Relaxed structures: Pbcn W2C(111) on P4/nmm Ba2OTe(001)

2 cells of W2C(111) on 4 of Ba2OTe(001), with [10-1] along [110]; the film is strained by +4.4% and −0.6% in the plane and −1.3% along its normal. The learned potential PET-MAD placed the film on the substrate, for up to three pairs of terminations. DFT then relaxed up to 6 Å on each side of the interface, with the rest of the substrate held and the rest of the film rigid, and the same atoms of each slab alone.

The interface (32 Ba, 32 C, 16 O, 16 Te and 64 W atoms), relaxed in r2SCAN+rVV10:
160
Lattice="5.0417 5.0417 0 -10.0835 10.0835 0 0 0 43.2" pbc="T T F"
Ba 0.003 2.524 6.715
Ba -5.038 7.565 6.715
Ba 0.003 7.565 6.715
Ba -5.038 12.607 6.715
Te -2.519 5.045 7.036
Te 2.523 5.045 7.036
Te -7.561 10.087 7.036
Te -2.519 10.087 7.036
O 0.005 2.526 9.095
O -5.037 7.567 9.095
O 0.005 7.567 9.095
O -5.037 12.609 9.095
Ba 2.514 2.521 9.996
Ba -0.006 5.042 10.001
Ba 5.036 5.042 10.001
Ba -2.528 7.563 9.996
Ba 2.514 7.563 9.996
Ba -5.048 10.083 10.001
Ba -0.006 10.083 10.001
Ba -2.528 12.605 9.996
O -2.521 5.042 10.877
O 2.521 5.042 10.877
O -7.563 10.084 10.877
O -2.521 10.084 10.877
Te 0 2.521 12.962
Te -5.042 7.563 12.962
Te 0 7.563 12.962
Te -5.042 12.604 12.962
Ba -2.521 5.042 13.316
Ba 2.521 5.042 13.316
Ba -7.563 10.084 13.316
Ba -2.521 10.084 13.316
Ba 0 2.521 16.63
Ba -5.042 7.563 16.63
Ba 0 7.563 16.63
Ba -5.042 12.604 16.63
Te -2.521 5.042 16.984
Te 2.521 5.042 16.984
Te -7.563 10.084 16.984
Te -2.521 10.084 16.984
O 0 2.521 19.069
O -5.042 7.563 19.069
O 0 7.563 19.069
O -5.042 12.604 19.069
Ba -2.541 7.462 19.839
Ba -0.125 10.059 19.828
Ba 2.543 2.599 19.877
Ba 2.493 7.583 19.947
Ba -9.988 10.1 19.889
Ba -5.095 10.101 19.984
Ba -0.036 5.047 20.095
Ba -2.546 12.611 20.087
O -2.578 9.964 20.731
O -2.753 5.031 20.796
O 2.61 5.059 20.768
O -7.595 10.284 20.928
Te -4.671 12.543 22.887
Te -0.079 7.146 22.984
Ba 2.951 5.087 23.193
Ba -2.591 9.572 23.197
Te -0.166 3.076 23.269
Ba -3.135 5.094 23.295
Te -5.613 7.619 23.255
Ba -7.592 10.634 23.498
W -2.795 12.693 25.205
W -0.138 5.26 25.27
W -1.968 2.966 25.886
C -2.045 5.167 25.934
C -3.203 8.874 25.932
C -0.7 1.232 25.969
W -4.785 7.533 26.006
W -4.495 10.608 25.978
C -4.604 12.742 26.082
W 2.748 4.976 26.252
W 0.803 2.678 26.452
W -1.677 10.232 26.511
W -1.976 7.278 26.692
C -0.339 8.656 26.693
W -9.518 9.777 26.71
C -7.913 11.17 26.667
C -6.677 7.362 26.869
C 0.8 4.839 26.954
W -3.851 5.04 27.059
W -6.399 12.573 27.084
W -6.668 9.54 27.206
W 0.92 7.075 27.251
W -1.025 4.673 27.873
W -3.464 12.236 27.913
W -1.256 1.757 28.106
W -3.802 9.252 28.08
W 1.926 4.437 28.693
W -5.661 6.95 28.664
W -8.46 11.486 28.829
W -0.866 8.937 28.859
C -5.657 9.078 29.039
C -4.315 5.309 29.062
C 1.918 6.583 29.067
C -6.835 12.854 29.079
W -2.738 6.733 29.314
W -5.26 14.296 29.347
W -3.113 3.614 29.645
W -5.625 11.155 29.639
C -0.199 1.26 29.875
C -1.527 5.035 29.871
C -2.719 8.826 29.865
C -4.046 12.583 29.887
W 0.09 6.425 30.079
W -7.475 8.943 30.076
W -0.199 3.376 30.329
W -2.718 10.931 30.323
W 2.984 6.125 30.849
W -4.579 8.646 30.849
W 2.71 3.104 31.096
W -4.853 5.625 31.096
W -1.664 8.358 31.621
W -9.226 10.879 31.621
W -1.957 5.298 31.876
W -4.478 12.86 31.876
C 0.86 2.934 32.062
C -0.354 6.706 32.058
C -7.917 9.226 32.058
C -1.661 10.496 32.062
W 1.218 8.138 32.308
W -6.345 10.659 32.308
W 0.863 5.008 32.663
W -6.699 7.529 32.663
C -3.772 5.163 32.875
C 2.435 6.445 32.869
C -5.127 8.966 32.869
C -6.293 12.725 32.875
W -0.984 2.772 33.055
W -3.505 10.335 33.055
W 3.76 4.807 33.245
W -3.802 7.327 33.245
W 1.94 2.501 33.83
W -0.581 10.063 33.83
W -0.89 7.052 34.029
W -8.453 9.573 34.029
W -2.765 4.601 34.712
W -5.286 12.164 34.712
W 2 6.672 34.902
W -5.563 9.193 34.902
C -2.761 6.863 34.958
C -5.282 14.426 34.958
C -1.516 3.034 35.237
C -4.037 10.597 35.237
W 0.077 4.451 35.282
W -2.444 12.014 35.282
W -0.154 1.478 35.435
W -2.675 9.04 35.435
W 2.916 4.176 35.799
W -4.646 6.697 35.799
C 1.339 2.858 36.014
C 0.231 6.524 35.993
W 0.059 8.68 35.996
C -7.332 9.045 35.993
C -1.182 10.421 36.014
W -7.503 11.201 35.996
W -1.702 6.425 36.545
W -4.223 13.988 36.545

The strained slab of Pbcn W2C(111) alone (32 C and 64 W atoms), relaxed in r2SCAN+rVV10:
96
Lattice="5.0417 5.0417 0 -10.0835 10.0835 0 0 0 25.6" pbc="T T F"
W -0.197 5.225 7.21
W -2.717 12.787 7.21
C -0.7 1.245 7.7
W -1.986 2.951 7.75
C -2.12 5.149 7.732
C -3.221 8.807 7.7
W -4.507 10.513 7.75
C -4.641 12.712 7.732
W 2.75 4.97 7.954
W -4.813 7.491 7.954
W 0.814 2.631 8.28
W -1.707 10.194 8.28
W -1.999 7.235 8.528
C -0.36 8.618 8.498
W -9.562 9.755 8.528
C -7.922 11.139 8.498
C 0.848 4.772 8.782
C -6.714 7.293 8.782
W -3.869 4.971 8.897
W -6.39 12.534 8.897
W 0.893 7.013 9.032
W -6.67 9.534 9.032
W -1.014 4.603 9.716
W -3.535 12.165 9.716
W -1.278 1.698 9.919
W -3.799 9.26 9.919
W 1.931 4.411 10.496
W -5.631 6.932 10.496
W -0.913 8.944 10.669
W -8.476 11.464 10.669
C -4.321 5.266 10.895
C 1.895 6.556 10.872
C -5.668 9.077 10.872
C -6.842 12.828 10.895
W -2.746 6.701 11.141
W -5.267 14.264 11.141
W -3.12 3.577 11.478
W -5.641 11.14 11.478
C -0.221 1.224 11.699
C -1.535 4.999 11.704
C -2.741 8.787 11.699
C -4.055 12.562 11.705
W 0.068 6.407 11.906
W -7.495 8.928 11.906
W -0.217 3.339 12.155
W -2.738 10.902 12.155
W 2.964 6.099 12.677
W -4.598 8.62 12.677
W 2.69 3.078 12.924
W -4.872 5.598 12.924
W -1.683 8.332 13.449
W -9.245 10.853 13.449
W -1.976 5.272 13.704
W -4.497 12.834 13.704
C 0.841 2.908 13.89
C -0.374 6.68 13.886
C -7.936 9.2 13.886
C -1.68 10.47 13.89
W 1.198 8.112 14.136
W -6.365 10.633 14.136
W 0.844 4.982 14.491
W -6.719 7.503 14.491
C -3.791 5.137 14.703
C 2.416 6.419 14.697
C -5.146 8.94 14.697
C -6.312 12.699 14.703
W -1.003 2.746 14.883
W -3.524 10.309 14.883
W 3.741 4.781 15.072
W -3.822 7.301 15.072
W 1.921 2.475 15.658
W -0.6 10.037 15.658
W -0.91 7.026 15.857
W -8.472 9.547 15.857
W -2.784 4.575 16.54
W -5.305 12.138 16.54
W 1.98 6.646 16.73
W -5.582 9.166 16.73
C -2.78 6.837 16.786
C -5.301 14.4 16.786
C -1.535 3.008 17.065
W 0.058 4.425 17.11
C -4.056 10.571 17.065
W -2.463 11.988 17.11
W -0.174 1.452 17.263
W -2.694 9.014 17.263
W 2.897 4.15 17.627
W -4.666 6.671 17.627
C 1.319 2.832 17.842
C 0.211 6.498 17.821
W 0.04 8.654 17.824
C -7.351 9.019 17.821
C -1.202 10.395 17.842
W -7.523 11.175 17.824
W -1.722 6.399 18.373
W -4.243 13.962 18.373

The interface (32 Ba, 32 C, 16 O, 16 Te and 64 W atoms), relaxed in r2SCAN+rVV10:
160
Lattice="5.0417 5.0417 0 -10.0835 10.0835 0 0 0 43.2" pbc="T T F"
Ba 0.003 2.524 6.816
Ba -5.038 7.565 6.816
Ba 0.003 7.565 6.816
Ba -5.038 12.607 6.816
Te -2.519 5.045 7.137
Te 2.523 5.045 7.137
Te -7.561 10.087 7.137
Te -2.519 10.087 7.137
O 0.005 2.526 9.196
O -5.037 7.567 9.196
O 0.005 7.567 9.196
O -5.037 12.609 9.196
Ba 2.514 2.521 10.097
Ba -0.006 5.042 10.101
Ba 5.036 5.042 10.101
Ba -2.528 7.563 10.097
Ba 2.514 7.563 10.097
Ba -5.048 10.083 10.101
Ba -0.006 10.083 10.101
Ba -2.528 12.605 10.097
O -2.521 5.042 10.978
O 2.521 5.042 10.978
O -7.563 10.084 10.978
O -2.521 10.084 10.978
Te 0 2.521 13.063
Te -5.042 7.563 13.063
Te 0 7.563 13.063
Te -5.042 12.604 13.063
Ba -2.521 5.042 13.417
Ba 2.521 5.042 13.417
Ba -7.563 10.084 13.417
Ba -2.521 10.084 13.417
Ba 0 2.521 16.731
Ba -5.042 7.563 16.731
Ba 0 7.563 16.731
Ba -5.042 12.604 16.731
Te -2.521 5.042 17.085
Te 2.521 5.042 17.085
Te -7.563 10.084 17.085
Te -2.521 10.084 17.085
O 0 2.521 19.17
O -5.042 7.563 19.17
O 0 7.563 19.17
O -5.042 12.604 19.17
Ba 4.983 5.031 19.741
Ba -2.502 7.582 19.94
Ba -2.489 2.693 20.029
Ba -5.014 5.083 20.091
Ba 0.096 5.119 20.14
Ba -7.568 12.559 20.139
Ba -2.588 12.551 20.089
Ba -5.141 10.038 20.17
O 2.623 5.112 20.817
O -2.534 10.022 20.87
O -7.872 10.052 20.934
O -2.459 5.208 21.002
Te 0.392 7.693 22.86
Te -5.426 7.777 23.103
Te -5.329 12.068 23.144
Ba 3.156 5.227 23.204
Ba -2.347 9.849 23.354
Ba -8.253 9.983 23.401
Te 0.271 3.136 23.485
Ba -2.385 5.362 23.585
W -5.638 10.071 25.334
W 1.479 7.398 25.413
W 0.943 4.868 25.71
W -6.49 7.549 25.744
W -0.934 2.557 26.112
C 0.446 0.818 26.308
C -2.034 8.449 26.313
C -0.941 4.683 26.38
W -3.37 10.165 26.39
C -3.33 12.308 26.398
W 3.956 4.476 26.632
W -3.573 7.099 26.61
W 1.956 2.192 26.918
W -0.513 9.76 26.898
C -6.695 10.734 27.038
W -0.896 6.745 27.082
W -8.356 9.323 27.091
C 0.788 8.136 27.19
C 1.995 4.321 27.319
C -5.512 6.855 27.33
W -2.676 4.531 27.506
W -5.153 12.163 27.483
W -5.535 9.066 27.84
W 2.049 6.499 27.855
W 0.166 4.149 28.317
W -2.268 11.773 28.369
W -0.09 1.268 28.498
W -2.604 8.738 28.554
W 3.086 3.931 29.111
W -4.467 6.44 29.113
W -7.26 10.988 29.237
W 0.284 8.436 29.269
C -3.141 4.787 29.526
C -5.646 12.368 29.508
C 3.131 6.043 29.567
C -4.437 8.566 29.562
W -1.559 6.221 29.763
W -4.068 13.805 29.79
W -1.921 3.111 30.106
W -4.444 10.674 30.124
C -0.332 4.52 30.316
C -1.525 8.309 30.323
C -9.088 10.846 30.284
C -2.856 12.089 30.331
W 1.243 5.92 30.55
W -6.299 8.437 30.553
W 1.001 2.866 30.75
W -1.53 10.428 30.761
W 4.184 5.631 31.307
W -3.379 8.152 31.307
W -3.653 5.13 31.553
W -6.173 12.693 31.553
W -0.458 7.844 32.08
W -8.021 10.365 32.08
W -0.745 4.814 32.324
W -3.266 12.376 32.324
C 2.059 2.442 32.506
C -0.462 10.005 32.506
C 0.832 6.229 32.562
C -6.73 8.75 32.562
W 2.411 7.651 32.763
W -5.152 10.172 32.763
W 2.054 4.529 33.1
W -5.509 7.05 33.1
C -2.572 4.673 33.311
C 3.646 5.947 33.31
C -3.917 8.468 33.31
C -5.093 12.236 33.311
W 0.221 2.27 33.505
W -2.3 9.832 33.505
W -2.572 6.813 33.707
W -5.093 14.376 33.707
W -4.433 4.536 34.273
W -6.953 12.099 34.273
W 0.226 6.474 34.595
W -7.336 8.995 34.595
W -1.569 4.187 35.107
W -4.089 11.75 35.107
W 3.277 6.162 35.336
W -4.285 8.682 35.336
C -1.533 6.316 35.643
C -4.054 13.878 35.643
C -0.287 2.613 35.674
W 1.338 3.983 35.688
W -6.225 6.504 35.688
C -2.808 10.176 35.674
W -1.494 8.511 35.817
W -9.057 11.031 35.817
W -3.466 6.197 36.174
W -5.987 13.759 36.174
C 1.43 6.02 36.295
W 1.307 8.122 36.336
C -6.132 8.541 36.295
W -6.255 10.643 36.336
C 0.03 9.838 36.462
C -7.533 12.359 36.462

The strained slab of Pbcn W2C(111) alone (32 C and 64 W atoms), relaxed in r2SCAN+rVV10:
96
Lattice="5.0417 5.0417 0 -10.0835 10.0835 0 0 0 24" pbc="T T F"
W 1.7 7.375 6.475
W -5.862 9.896 6.475
W 0.95 4.9 6.784
W -6.612 7.42 6.784
C 0.438 0.856 7.338
W -0.884 2.559 7.278
C -2.083 8.418 7.338
W -3.404 10.121 7.278
C -0.938 4.7 7.384
C -3.459 12.263 7.384
W 3.92 4.571 7.584
W -3.643 7.092 7.583
W 1.929 2.221 7.898
W -0.592 9.783 7.898
W -0.879 6.779 8.08
C 0.789 8.205 8.126
W -8.441 9.3 8.08
C -6.774 10.726 8.126
C 1.999 4.339 8.367
C -5.564 6.86 8.368
W -2.693 4.596 8.505
W -5.214 12.159 8.505
W 2.01 6.524 8.835
W -5.553 9.044 8.835
W 0.173 4.163 9.364
W -2.348 11.726 9.364
W -0.121 1.235 9.552
W -2.642 8.798 9.553
W 3.069 3.921 10.118
W -4.493 6.442 10.119
W 0.27 8.443 10.251
W -7.292 10.964 10.251
C -3.152 4.802 10.526
C -5.673 12.365 10.526
C 3.103 6.038 10.587
C -4.459 8.559 10.587
W -1.557 6.233 10.77
W -4.078 13.796 10.77
W -1.945 3.11 11.133
W -4.466 10.673 11.133
C -0.35 4.522 11.341
C -1.539 8.316 11.313
C -9.102 10.837 11.313
C -2.871 12.085 11.341
W 1.232 5.924 11.567
W -6.331 8.445 11.567
W 0.979 2.865 11.774
W -1.542 10.427 11.774
W 4.17 5.627 12.319
W -3.393 8.148 12.319
W -3.667 5.126 12.566
W -6.188 12.689 12.566
W -0.472 7.84 13.093
W -8.035 10.361 13.093
W -0.76 4.81 13.336
W -3.28 12.372 13.336
C 2.045 2.438 13.518
C -0.476 10.001 13.518
C 0.818 6.225 13.575
C -6.744 8.746 13.575
W 2.397 7.647 13.776
W -5.166 10.168 13.776
W 2.04 4.525 14.112
W -5.523 7.046 14.112
C -2.587 4.669 14.323
C 3.632 5.943 14.322
C -3.931 8.464 14.322
C -5.107 12.232 14.323
W 0.207 2.266 14.518
W -2.314 9.828 14.518
W -2.586 6.809 14.72
W -5.107 14.372 14.72
W -4.447 4.532 15.285
W -6.968 12.095 15.285
W 0.212 6.47 15.607
W -7.35 8.991 15.607
W -1.583 4.183 16.119
W -4.103 11.746 16.119
W 3.263 6.158 16.349
W -4.3 8.678 16.349
C -0.302 2.609 16.686
W 1.324 3.979 16.7
C -1.547 6.311 16.655
W -6.239 6.5 16.7
C -2.822 10.172 16.686
C -4.068 13.874 16.655
W -1.508 8.507 16.83
W -9.071 11.027 16.83
W -3.48 6.193 17.186
W -6.001 13.755 17.186
C 1.416 6.016 17.307
W 1.293 8.118 17.348
C -6.146 8.537 17.307
W -6.269 10.638 17.348
C 0.015 9.834 17.475
C -7.547 12.355 17.475

The interface (32 Ba, 32 C, 16 O, 16 Te and 64 W atoms), relaxed in r2SCAN+rVV10:
160
Lattice="5.0417 5.0417 0 -10.0835 10.0835 0 0 0 43.2" pbc="T T F"
Ba 0.003 2.524 6.706
Ba -5.038 7.565 6.706
Ba 0.003 7.565 6.706
Ba -5.038 12.607 6.706
Te -2.519 5.045 7.028
Te 2.523 5.045 7.028
Te -7.561 10.087 7.028
Te -2.519 10.087 7.028
O 0.005 2.526 9.086
O -5.037 7.567 9.086
O 0.005 7.567 9.086
O -5.037 12.609 9.086
Ba 2.514 2.521 9.988
Ba -0.006 5.042 9.992
Ba 5.036 5.042 9.992
Ba -2.528 7.563 9.988
Ba 2.514 7.563 9.988
Ba -5.048 10.083 9.992
Ba -0.006 10.083 9.992
Ba -2.528 12.605 9.988
O -2.521 5.042 10.869
O 2.521 5.042 10.869
O -7.563 10.084 10.869
O -2.521 10.084 10.869
Te 0 2.521 12.954
Te -5.042 7.563 12.954
Te 0 7.563 12.954
Te -5.042 12.604 12.954
Ba -2.521 5.042 13.307
Ba 2.521 5.042 13.307
Ba -7.563 10.084 13.307
Ba -2.521 10.084 13.307
Ba 0 2.521 16.622
Ba -5.042 7.563 16.622
Ba 0 7.563 16.622
Ba -5.042 12.604 16.622
Te -2.521 5.042 16.976
Te 2.521 5.042 16.976
Te -7.563 10.084 16.976
Te -2.521 10.084 16.976
O 0 2.521 19.061
O -5.042 7.563 19.061
O 0 7.563 19.061
O -5.042 12.604 19.061
Ba -2.501 2.64 19.75
Ba -5.101 10.066 19.748
Ba -9.981 10.138 19.885
Ba 0.095 5.112 20.049
Ba -2.587 7.479 19.973
Ba -0.133 10.015 20.029
Ba -2.556 12.557 19.975
Ba 2.603 2.672 20.076
O -7.501 10.175 20.735
O -2.477 4.989 20.833
O 2.635 5.324 20.825
O -2.737 10.059 20.818
Te -5.244 7.165 22.803
Te -0.346 7.73 22.95
Te -5.029 12.968 23.01
Te 0.658 2.845 23.237
Ba -7.265 9.947 23.17
Ba -2.493 4.933 23.31
Ba 3.003 5.732 23.272
Ba -3.087 9.99 23.297
C -4.496 4.898 25.644
W -5.744 6.722 25.574
W 1.607 3.984 25.685
C 1.59 6.112 25.744
C -5.873 8.806 25.701
C -7.067 12.377 25.678
W -0.936 8.459 25.757
W -8.659 11.065 25.861
W -5.504 13.687 26.084
W -3.01 6.226 26.321
C -0.517 0.772 26.373
C -1.695 4.5 26.404
C -2.886 8.442 26.364
C -4.174 12.07 26.406
W 1.714 8.143 26.472
W -5.851 10.745 26.453
W -0.211 5.962 26.8
W -7.739 8.527 26.767
W -2.818 10.538 26.936
W -0.418 2.93 27.001
W -4.694 8.234 27.447
W 2.821 5.638 27.494
W 2.473 2.654 27.806
W -5.079 5.133 27.764
W -1.919 7.952 28.329
W -9.523 10.441 28.284
W -4.733 12.479 28.547
W -2.22 4.892 28.573
C -1.901 10.078 28.743
C 0.605 2.454 28.767
C -0.608 6.258 28.776
C -8.155 8.799 28.75
W 0.974 7.682 29.023
W -6.567 10.211 29.001
W 0.636 4.549 29.333
W -6.901 7.104 29.318
C 2.213 5.979 29.497
C -5.324 8.517 29.479
C -4.059 4.745 29.559
C -6.563 12.297 29.565
W -1.248 2.336 29.745
W -3.758 9.916 29.729
W 3.49 4.33 30.009
W -4.064 6.864 29.997
W 1.665 2.062 30.537
W -0.86 9.604 30.524
W -1.136 6.585 30.765
W -8.699 9.106 30.765
W -3.003 4.271 31.301
W -5.524 11.834 31.301
W 1.765 6.283 31.522
W -5.798 8.803 31.522
C -1.67 2.627 31.736
C -2.993 6.41 31.745
C -4.191 10.189 31.736
C -5.514 13.973 31.745
W -0.088 4.039 31.97
W -2.609 11.602 31.97
W -0.444 0.922 32.334
W -2.965 8.485 32.334
C -0.088 6.13 32.484
C -7.651 8.65 32.484
C 1.129 2.356 32.554
C -1.391 9.919 32.554
W 2.741 3.729 32.782
W -4.821 6.25 32.782
W -0.064 8.28 32.93
W -7.627 10.8 32.93
W -1.906 5.941 33.501
W -4.427 13.504 33.501
W -2.197 2.941 33.712
W -4.718 10.503 33.712
W 1.006 5.631 34.214
W -6.557 8.152 34.214
W 0.682 2.495 34.609
W -1.839 10.058 34.609
C 1.002 7.806 34.676
C -6.561 10.327 34.676
C 2.251 3.951 34.894
C -5.312 6.472 34.894
W 3.915 5.391 35.001
W -3.647 7.912 35.001
W -3.945 4.883 35.131
W -6.466 12.446 35.131
W -0.901 7.606 35.475
W -8.464 10.127 35.475
C -1.111 2.412 35.657
C -2.452 6.241 35.698
C -3.632 9.974 35.657
C -4.973 13.803 35.698
W -1.148 4.552 35.754
W -3.669 12.114 35.754
W 2.042 7.217 36.282
W -5.52 9.738 36.282
W 1.331 4.761 36.559
W -6.231 7.282 36.559

The strained slab of Pbcn W2C(111) alone (32 C and 64 W atoms), relaxed in r2SCAN+rVV10:
96
Lattice="5.0417 5.0417 0 -10.0835 10.0835 0 0 0 24" pbc="T T F"
C -4.513 4.856 6.508
C -7.034 12.419 6.508
W 1.774 4.112 6.62
C 1.636 6.208 6.62
W -5.788 6.633 6.62
C -5.926 8.729 6.62
W -1.037 8.505 6.809
W -8.599 11.026 6.809
W -2.982 6.163 7.153
W -5.502 13.726 7.153
C -0.455 0.826 7.29
C -1.664 4.508 7.29
W 1.716 8.198 7.33
C -2.976 8.388 7.29
W -5.846 10.719 7.33
C -4.185 12.071 7.29
W -0.182 5.983 7.686
W -7.744 8.504 7.686
W -0.359 2.951 7.864
W -2.88 10.513 7.864
W 2.83 5.669 8.37
W -4.733 8.19 8.37
W 2.484 2.603 8.697
W -5.079 5.124 8.697
W -1.924 7.944 9.244
W -9.487 10.465 9.244
W -2.218 4.921 9.463
W -4.739 12.483 9.463
C 0.605 2.507 9.661
C -0.597 6.27 9.677
C -8.159 8.791 9.677
C -1.916 10.07 9.661
W 0.988 7.686 9.905
W -6.574 10.207 9.905
W 0.654 4.575 10.235
W -6.909 7.096 10.235
C 2.223 6.001 10.394
C -5.34 8.522 10.394
C -4.051 4.739 10.478
C -6.572 12.301 10.478
W -1.236 2.346 10.657
W -3.757 9.909 10.657
W 3.484 4.347 10.921
W -4.078 6.868 10.921
W 1.652 2.056 11.441
W -0.869 9.619 11.441
W -1.137 6.592 11.678
W -8.699 9.113 11.678
W -3.003 4.279 12.214
W -5.524 11.842 12.214
W 1.765 6.29 12.434
W -5.798 8.811 12.434
C -1.67 2.634 12.649
C -4.191 10.197 12.649
C -2.993 6.418 12.658
C -5.514 13.98 12.658
W -0.088 4.047 12.882
W -2.609 11.609 12.882
W -0.444 0.93 13.247
W -2.965 8.492 13.247
C -0.089 6.137 13.397
C -7.651 8.658 13.397
C 1.129 2.364 13.466
C -1.392 9.926 13.466
W 2.741 3.736 13.695
W -4.821 6.257 13.695
W -0.064 8.287 13.843
W -7.627 10.808 13.843
W -1.906 5.949 14.414
W -4.427 13.512 14.414
W -2.198 2.948 14.624
W -4.718 10.511 14.624
W 1.006 5.639 15.127
W -6.557 8.16 15.127
W 0.682 2.503 15.521
W -1.839 10.065 15.521
C 1.002 7.813 15.588
C -6.561 10.334 15.588
C 2.251 3.959 15.807
C -5.312 6.48 15.807
W 3.915 5.398 15.914
W -3.648 7.919 15.914
W -3.945 4.891 16.044
W -6.466 12.453 16.044
W -0.901 7.613 16.388
W -8.464 10.134 16.388
C -1.111 2.419 16.569
C -2.453 6.248 16.611
C -3.632 9.982 16.569
C -4.974 13.811 16.611
W -1.149 4.559 16.667
W -3.67 12.122 16.667
W 2.042 7.225 17.195
W -5.52 9.746 17.195
W 1.331 4.769 17.471
W -6.232 7.29 17.471
